Relaxed surfaces of TaSnMg4N6 (C2)

Miller indices refer to the conventional cell with roughly a = 5.4 Å, b = 9.3 Å, c = 5.4 Å, beta = 109.5°. A slab's termination, or an adsorbate's site, needn't be the most stable one. Unless it was free, the lattice is the bulk crystal's, which may come from another functional.

A (10-1) slab (20 Mg, 30 N, 5 Sn and 5 Ta atoms), relaxed in r2SCAN:
60
Lattice="6.2213 0 0 0 9.3472 0 0 0 27.94" pbc="T T F"
N 6.087 5.498 8.282
N 0.236 4.731 9.179
Sn 4.616 2.978 9.448
N 3.379 4.738 9.426
N 3.176 7.728 9.528
N 6.152 7.86 9.517
N 2.991 1.532 9.58
Mg 1.79 3.275 9.581
Mg 1.623 6.391 9.619
Ta 4.644 6.427 9.612
Mg 1.636 9.21 9.609
Mg 4.543 9.302 9.596
N 4.703 6.263 11.607
N 1.596 0.072 11.735
N 4.632 3.039 11.672
N 1.57 3.087 11.694
Mg 3.154 4.713 11.742
N 4.586 0.099 11.758
Ta 3.12 1.632 11.795
Mg 6.217 4.671 11.821
N 1.577 6.262 11.823
Sn 3.101 7.832 11.834
Mg 0.006 7.88 11.762
Mg 0.001 1.552 11.96
N 3.085 1.63 13.843
Mg 1.555 0.02 13.97
Sn 1.555 3.184 13.97
Mg 4.665 3.203 13.97
N 0.054 4.735 13.959
N 3.056 4.735 13.981
Mg 4.665 6.217 13.97
Ta 1.555 6.265 13.97
N 0.038 7.728 13.974
N 3.071 7.728 13.966
Mg 4.665 9.345 13.97
N 0.024 1.63 14.097
Mg 3.108 1.552 15.98
Ta 6.21 1.632 16.145
Mg 3.114 4.671 16.119
N 1.533 6.262 16.117
Sn 0.008 7.832 16.106
N 1.513 0.072 16.205
N 4.744 0.099 16.182
N 1.539 3.087 16.245
Mg 6.177 4.713 16.198
Mg 3.103 7.88 16.178
N 4.699 3.039 16.268
N 4.627 6.263 16.333
Mg 1.486 6.391 18.321
Ta 4.687 6.427 18.328
Mg 1.473 9.21 18.331
Mg 4.788 9.302 18.344
N 0.118 1.532 18.36
Mg 1.32 3.275 18.359
N 6.155 7.728 18.412
N 3.179 7.86 18.423
Sn 4.715 2.978 18.492
N 5.952 4.738 18.514
N 2.873 4.731 18.761
N 3.244 5.498 19.658

A (131) slab (20 Mg, 30 N, 5 Sn and 5 Ta atoms), relaxed in r2SCAN with the first 36 atoms held:
60
Lattice="6.9627 0 0 2.7955 8.3698 0 0 0 27.9381" pbc="T T F"
Mg 7.343 4.525 11.735
N 5.207 5.135 11.743
N 3.831 8.047 11.683
Sn 5.92 0.348 11.762
N 3.882 1.133 11.754
Mg 1.736 1.746 11.771
N 6.528 2.456 11.786
Ta 4.537 3.136 11.756
N 2.511 3.79 11.78
Mg 3.14 5.929 11.764
Mg 5.902 7.332 11.79
N 7.998 6.646 11.853
N 5.893 0.253 13.944
N 4.517 3.165 13.884
Mg 3.863 8.013 13.936
Mg 3.827 1.047 13.965
Mg 6.589 2.451 13.991
Sn 2.439 3.837 13.963
N 7.364 4.621 13.955
Mg 5.218 5.235 13.972
N 3.048 5.945 13.987
Ta 8.019 6.625 13.957
N 5.993 7.279 13.981
N 1.722 1.765 14.054
Mg 4.55 3.132 16.138
N 2.413 3.742 16.145
N 8 6.654 16.085
Mg 5.905 0.353 16.174
N 3.735 1.064 16.188
Ta 1.743 1.743 16.158
N 6.68 2.397 16.183
Mg 7.309 4.536 16.167
Mg 3.109 5.939 16.192
Sn 5.922 7.325 16.165
N 3.883 8.11 16.156
N 5.205 5.253 16.255
N 2.393 5.505 9.034
N 3.481 6.086 9.005
N 6.038 0.225 9.523
N 1.62 1.718 9.484
Sn 5.454 5.085 9.483
N 5.779 7.458 9.53
Mg 3.876 1.037 9.594
Mg 6.497 2.26 9.586
N 4.537 3.068 9.607
Mg 2.539 3.503 9.603
Mg 7.792 6.855 9.602
Ta 3.947 8.242 9.7
Mg 3.699 1.069 18.34
N 1.75 1.727 18.331
Mg 2.547 3.713 18.307
Ta 4.961 5.311 18.268
Mg 8.084 6.648 18.31
Mg 4.026 8.041 18.324
Sn 6.512 2.136 18.372
N 3.18 6.011 18.425
N 6.011 7.228 18.368
N 4.621 3.365 18.46
N 7.501 4.238 18.819
N 6.908 5.099 19.45
